Relaxed crystal structures

Sn4TeSe3 (Pm), relaxed in vdW-DF3-opt2:
{"group": "Pm", "cell": {"a": 4.569, "b": 4.251, "c": 11.708, "beta": 90}, "sites": [["Sn", "1a", 0, 0, 0], ["Sn", "1a", 0.2573, 0, 0.5173], ["Sn", "1b", 0.4366, 0.5, 0.2716], ["Sn", "1b", 0.7628, 0.5, 0.7744], ["Te", "1a", 0.8905, 0, 0.2521], ["Se", "1a", 0.3581, 0, 0.7522], ["Se", "1b", 0.3975, 0.5, 0.0349], ["Se", "1b", 0.8524, 0.5, 0.5414]]}

SnS (Pnma), relaxed in vdW-DF3-opt2:
{"group": "Pnma", "cell": {"a": 11.255, "b": 4.013, "c": 4.323}, "sites": [["Sn", "4c", 0.1194, 0.25, 0.1204], ["S", "4c", 0.8521, 0.25, 0.4732]]}

SnSe (Pnma), relaxed in vdW-DF3-opt2:
{"group": "Pnma", "cell": {"a": 11.596, "b": 4.188, "c": 4.453}, "sites": [["Sn", "4c", 0.1188, 0.25, 0.1057], ["Se", "4c", 0.8563, 0.25, 0.4747]]}

SnS (Cmcm), relaxed in vdW-DF3-opt2:
{"group": "Cmcm", "cell": {"a": 4.078, "b": 11.482, "c": 4.094}, "sites": [["Sn", "4c", 0, 0.1247, 0.25], ["S", "4c", 0, 0.3511, 0.25]]}

InSnSeBr (Pmn21), relaxed in vdW-DF3-opt2:
{"group": "Pmn2_1", "cell": {"a": 4.264, "b": 12.07, "c": 4.523}, "sites": [["Sn", "2a", 0, 0.8779, 0.105], ["Se", "2a", 0, 0.1039, 0.0194], ["In", "2a", 0, 0.3436, 0.441], ["Br", "2a", 0, 0.5997, 0.4713]]}

InSnTeI (Pmn21), relaxed in vdW-DF3-opt2:
{"group": "Pmn2_1", "cell": {"a": 4.526, "b": 12.585, "c": 4.761}, "sites": [["Sn", "2a", 0, 0.875, 0.095], ["Te", "2a", 0, 0.1074, 0.0227], ["In", "2a", 0, 0.3406, 0.4813], ["I", "2a", 0, 0.6037, 0.4979]]}

SnS (Ama2), relaxed in vdW-DF3-opt2:
{"group": "Ama2", "cell": {"a": 4.088, "b": 11.487, "c": 4.1}, "sites": [["Sn", "4b", 0.25, 0.1246, 0.07], ["S", "4b", 0.25, 0.3509, 0.0385]]}

Sn2SeS (Pmc21), relaxed in vdW-DF3-opt2:
{"group": "Pmc2_1", "cell": {"a": 4.094, "b": 4.423, "c": 11.422}, "sites": [["Sn", "2a", 0, 0.8844, 0.119], ["Sn", "2b", 0.5, 0.344, 0.3805], ["S", "2b", 0.5, 0.2735, 0.1517], ["Se", "2a", 0, 0.7728, 0.3603]]}

InSnSeCl (Pmn21), relaxed in vdW-DF3-opt2:
{"group": "Pmn2_1", "cell": {"a": 4.237, "b": 11.894, "c": 4.397}, "sites": [["Sn", "2a", 0, 0.8751, 0.1], ["Se", "2a", 0, 0.1053, 0.0314], ["In", "2a", 0, 0.3539, 0.4567], ["Cl", "2a", 0, 0.5958, 0.4903]]}

Sn2SeS (Pmn21), relaxed in vdW-DF3-opt2:
{"group": "Pmn2_1", "cell": {"a": 4.097, "b": 11.414, "c": 4.409}, "sites": [["Sn", "2a", 0, 0.8637, 0.105], ["Se", "2a", 0, 0.1063, 0.0306], ["Sn", "2a", 0, 0.3733, 0.3766], ["S", "2a", 0, 0.601, 0.4819]]}

SnO (P4/nmm), relaxed in vdW-DF3-opt2:
{"group": "P4/nmm", "origin": 1, "cell": {"a": 3.837, "c": 4.846}, "sites": [["Sn", "2c", 0, 0.5, 0.2384], ["O", "2a", 0, 0, 0]]}

InSnSeCl (P4/nmm), relaxed in vdW-DF3-opt2:
{"group": "P4/nmm", "origin": 2, "cell": {"a": 4.32, "c": 12.562}, "sites": [["In", "2c", 0.25, 0.25, 0.1281], ["Sn", "2c", 0.25, 0.25, 0.6103], ["Se", "2c", 0.25, 0.25, 0.3804], ["Cl", "2c", 0.25, 0.25, 0.8501]]}
